Relaxed structures: P-6m2 MoC(11-20) on P-6m2 WC(11-20)

1 cell of MoC(11-20) on 1 of WC(11-20), with [0001] along [0001]; the film is strained by +0.5% and −0.1% in the plane and −0.1% along its normal. The learned potential PET-MAD placed the film on the substrate, for up to three pairs of terminations. DFT then relaxed up to 6 Å on each side of the interface, with the rest of the substrate held and the rest of the film rigid, and the same atoms of each slab alone.

The interface (16 C, 8 Mo and 8 W atoms), relaxed in r2SCAN+rVV10:
32
Lattice="2.8329 0 0 0 5.0315 0 0 0 35.84" pbc="T T F"
W 0 2.423 7.13
C 1.417 0.961 7.162
W 0.001 0.006 8.427
C 1.415 3.365 8.458
C 1.415 0.836 9.928
W 0 2.526 9.928
W 0.001 0 11.372
C 1.414 3.351 11.377
C 1.417 0.839 12.823
W 0 2.51 12.828
C 1.417 3.346 14.281
W 0.001 5.024 14.28
C 1.417 0.827 15.734
W 0.001 2.505 15.736
C 1.417 3.347 17.18
W 0.001 5.02 17.189
C 1.417 0.825 18.634
Mo 0 2.504 18.64
C 1.417 3.345 20.091
Mo 0 5.022 20.087
C 1.417 0.837 21.531
Mo 2.832 2.511 21.534
Mo 2.832 0 22.983
C 1.416 3.361 22.988
C 1.413 0.844 24.424
Mo 2.832 2.521 24.433
Mo 2.832 0.007 25.87
C 1.415 3.355 25.865
C 1.416 0.879 27.333
Mo 0.001 2.54 27.335
C 1.417 3.53 28.563
Mo 2.832 4.967 28.674

The slab of P-6m2 WC(11-20) alone (8 C and 8 W atoms), relaxed in r2SCAN+rVV10:
16
Lattice="2.8329 0 0 0 5.0315 0 0 0 23.04" pbc="T T F"
W 0 2.423 6.544
C 1.417 0.961 6.577
W 0.001 0.006 7.841
C 1.415 3.365 7.873
C 1.415 0.836 9.342
W 0 2.526 9.342
W 0.001 0 10.787
C 1.414 3.351 10.791
C 1.416 0.841 12.233
W 2.832 2.514 12.244
W 0 0.005 13.685
C 1.416 3.354 13.691
C 1.416 0.854 15.152
W 0 2.519 15.157
C 1.416 3.485 16.451
W 0 4.944 16.497

The strained slab of P-6m2 MoC(11-20) alone (8 C and 8 Mo atoms), relaxed in r2SCAN+rVV10:
16
Lattice="2.8329 0 0 0 5.0315 0 0 0 23.04" pbc="T T F"
C 1.42 0.974 6.633
Mo 0.004 2.422 6.555
C 1.42 3.358 7.908
Mo 0.004 5.022 7.909
C 1.42 0.825 9.358
Mo 0.004 2.505 9.359
C 1.42 3.343 10.808
Mo 0.004 5.015 10.8
C 1.419 0.823 12.249
Mo 0.005 2.5 12.258
C 1.421 3.334 13.689
Mo 0.005 5.017 13.695
C 1.422 0.858 15.157
Mo 0.007 2.519 15.16
C 1.423 3.51 16.387
Mo 0.005 4.946 16.499
